Relaxed structures: Zr(0001) on YF3(111) (β-YF3 structure)

The metal film is strained to fit the substrate, and the learned potential PET-MAD placed it. DFT then relaxed the substrate's upper half and the film's two nearest planes, with the rest of the film rigid.

The strained film alone (52 Zr atoms), relaxed in r2SCAN+rVV10:
52
Lattice="2.4516 7.7232 0 -12.9627 7.7232 0 0 0 29.8548" pbc="T T F"
Zr -2.627 2.973 16.543
Zr -4.093 5.963 16.6
Zr 1.24 7.747 16.569
Zr -5.59 8.972 16.617
Zr -8.863 9.542 16.571
Zr -7.068 11.948 16.648
Zr -10.3 12.527 16.582
Zr 0.55 2.475 16.669
Zr -6.106 3.673 16.69
Zr -0.855 5.444 16.691
Zr -7.486 6.625 16.664
Zr -10.96 7.224 16.667
Zr -2.25 8.441 16.71
Zr -4.161 3.973 18.956
Zr -7.673 4.668 19.032
Zr 1.102 5.788 18.965
Zr -5.597 6.947 18.992
Zr -9.073 7.624 19.012
Zr -0.291 8.751 18.962
Zr -7.077 9.941 19.018
Zr -10.45 10.559 18.956
Zr -0.905 3.467 19.067
Zr -2.347 6.448 19.066
Zr -12.423 8.198 19.063
Zr -3.797 9.435 19.058
Zr -8.524 12.935 19.052
Zr 0.577 2.554 21.648
Zr -2.792 3.148 21.648
Zr -6.16 3.743 21.648
Zr -0.852 5.525 21.648
Zr -4.22 6.119 21.648
Zr -7.589 6.713 21.648
Zr -10.958 7.307 21.648
Zr 1.088 7.901 21.648
Zr -2.28 8.495 21.648
Zr -5.649 9.089 21.648
Zr -9.017 9.683 21.648
Zr -7.077 12.06 21.648
Zr -10.446 12.654 21.648
Zr -1.022 3.743 24.217
Zr -4.391 4.337 24.217
Zr -7.759 4.931 24.217
Zr 0.918 6.119 24.217
Zr -2.451 6.713 24.217
Zr -5.819 7.307 24.217
Zr -9.188 7.901 24.217
Zr -12.556 8.495 24.217
Zr -0.511 9.089 24.217
Zr -3.879 9.683 24.217
Zr -7.248 10.278 24.217
Zr -10.616 10.872 24.217
Zr -8.676 13.248 24.217

The substrate's slab alone (72 F and 24 Y atoms), relaxed in r2SCAN+rVV10:
96
Lattice="2.4516 7.7232 0 -12.9627 7.7232 0 0 0 29.8548" pbc="T T F"
F -8.694 6.795 5.5
F -0.987 6.795 5.5
F -11.909 9.052 5.818
F -4.202 9.052 5.818
F -0.97 3.662 6.091
F -3.184 5.338 6.112
F -6.226 11.386 6.091
F -8.44 13.062 6.112
Y -10.653 7.451 6.529
Y -2.945 7.451 6.529
F -8.822 8.984 6.56
F -1.115 8.984 6.56
F -5.092 3.462 6.693
F -10.348 11.185 6.693
Y -7.254 7.324 7.004
Y 0.453 7.324 7.004
Y -2.931 3.373 7.166
Y -8.186 11.096 7.166
F -1.231 1.601 7.388
F -5.026 6.955 7.369
F -6.487 9.325 7.388
F -10.282 14.678 7.369
Y 0.62 2.959 7.475
Y -4.636 10.682 7.475
F -6.847 5.274 7.773
F 0.86 5.274 7.773
F -9.194 6.739 8.098
F -1.487 6.739 8.098
F -10.951 8.944 8.188
F -3.244 8.944 8.188
F -1.248 3.982 8.595
F -6.503 11.705 8.595
F -3.597 4.926 8.676
F -8.853 12.649 8.676
F -3.288 2.166 9.217
F -6.89 7.483 9.17
F 0.817 7.483 9.17
F -8.543 9.89 9.217
F -5.745 3.548 9.325
F -11 11.271 9.325
Y -5.464 5.787 9.659
Y -10.72 13.51 9.659
F 0.08 1.859 9.787
F -5.176 9.582 9.787
F -11.321 7.111 9.885
F -3.614 7.111 9.885
Y -1.919 5.577 10.059
Y -7.174 13.301 10.059
Y -10.697 9.302 10.375
Y -2.99 9.302 10.375
F -7.43 5.317 10.629
F 0.277 5.317 10.629
F -8.992 7.761 10.596
F -1.285 7.761 10.596
Y -1.881 1.395 10.816
Y -7.136 9.118 10.816
F -1.585 3.598 11.156
F -6.84 11.321 11.156
F -4.062 4.945 11.255
F -5.725 7.387 11.299
F 1.982 7.387 11.299
F -9.317 12.669 11.255
F -9.019 9.959 11.784
F -1.312 9.959 11.784
F -11.381 10.891 11.873
F -3.674 10.891 11.873
F -9.351 5.908 12.283
F -1.644 5.908 12.283
F -11.125 8.141 12.361
F -3.418 8.141 12.361
F -0.513 1.879 12.712
F -5.769 9.602 12.712
Y -0.274 4.183 13.036
Y -5.529 11.906 13.036
F -6.135 5.537 13.073
F 1.572 5.537 13.073
F -7.584 7.918 13.117
F 0.124 7.918 13.117
Y -4.436 3.765 13.304
Y -9.691 11.488 13.304
Y -5.356 7.541 13.453
Y 2.351 7.541 13.453
F -2.274 3.677 13.788
F -7.53 11.401 13.788
F -3.791 5.882 13.887
Y -9.668 7.421 13.922
Y -1.961 7.421 13.922
F -9.046 13.605 13.887
F -9.432 9.53 14.356
F -1.725 9.53 14.356
F -11.64 11.208 14.4
F -3.933 11.208 14.4
F -8.424 5.815 14.663
F -0.717 5.815 14.663
F -11.624 8.066 14.96
F -3.917 8.066 14.96

The strained film alone (52 Zr atoms), relaxed in r2SCAN+rVV10:
52
Lattice="2.4516 7.7232 0 -12.9627 7.7232 0 0 0 29.8548" pbc="T T F"
Zr -1.844 1.916 17.236
Zr 0.096 4.292 17.236
Zr -3.273 4.886 17.236
Zr -6.641 5.48 17.236
Zr -10.01 6.074 17.236
Zr 2.036 6.669 17.236
Zr -1.333 7.263 17.236
Zr -4.701 7.857 17.236
Zr -8.07 8.451 17.236
Zr -11.439 9.045 17.236
Zr -2.761 10.233 17.236
Zr -6.13 10.827 17.236
Zr -9.498 11.421 17.236
Zr 0.027 2.31 19.618
Zr -3.342 2.904 19.618
Zr -1.402 5.281 19.618
Zr -4.77 5.875 19.618
Zr -8.139 6.469 19.618
Zr -11.508 7.063 19.618
Zr 0.538 7.657 19.618
Zr -2.83 8.251 19.618
Zr -6.199 8.845 19.618
Zr -9.567 9.44 19.618
Zr -4.259 11.222 19.618
Zr -7.627 11.816 19.618
Zr -10.996 12.41 19.618
Zr -1.914 2.002 22.247
Zr 0.026 4.378 22.247
Zr -3.342 4.972 22.247
Zr -6.711 5.566 22.247
Zr -10.08 6.161 22.247
Zr 1.966 6.755 22.247
Zr -1.402 7.349 22.247
Zr -4.771 7.943 22.247
Zr -8.14 8.537 22.247
Zr -11.508 9.131 22.247
Zr -2.831 10.319 22.247
Zr -6.2 10.913 22.247
Zr -9.568 11.507 22.247
Zr -0.144 2.596 24.816
Zr -3.513 3.19 24.816
Zr -1.573 5.566 24.816
Zr -4.941 6.161 24.816
Zr -8.31 6.755 24.816
Zr -11.679 7.349 24.816
Zr 0.367 7.943 24.816
Zr -3.001 8.537 24.816
Zr -6.37 9.131 24.816
Zr -9.739 9.725 24.816
Zr -4.43 11.507 24.816
Zr -7.798 12.101 24.816
Zr -11.167 12.696 24.816
